Relaxed surfaces of CaLaPd (Cmcm)

Miller indices refer to the conventional cell with roughly a = 3.9 Å, b = 21.4 Å, c = 4.3 Å. A slab's termination, or an adsorbate's site, needn't be the most stable one. Unless it was free, the lattice is the bulk crystal's, which may come from another functional.

A (010) slab (2 Ca, 2 La and 2 Pd atoms), relaxed in r2SCAN+rVV10:
6
Lattice="4.0129 0 0 0 4.3438 0 0 0 23.8916" pbc="T T F"
Ca 0 1.086 7.838
La 2.006 3.258 10.408
Pd 0 1.086 10.918
Pd 0 3.258 12.974
La 2.006 1.086 13.483
Ca 0 3.258 16.053
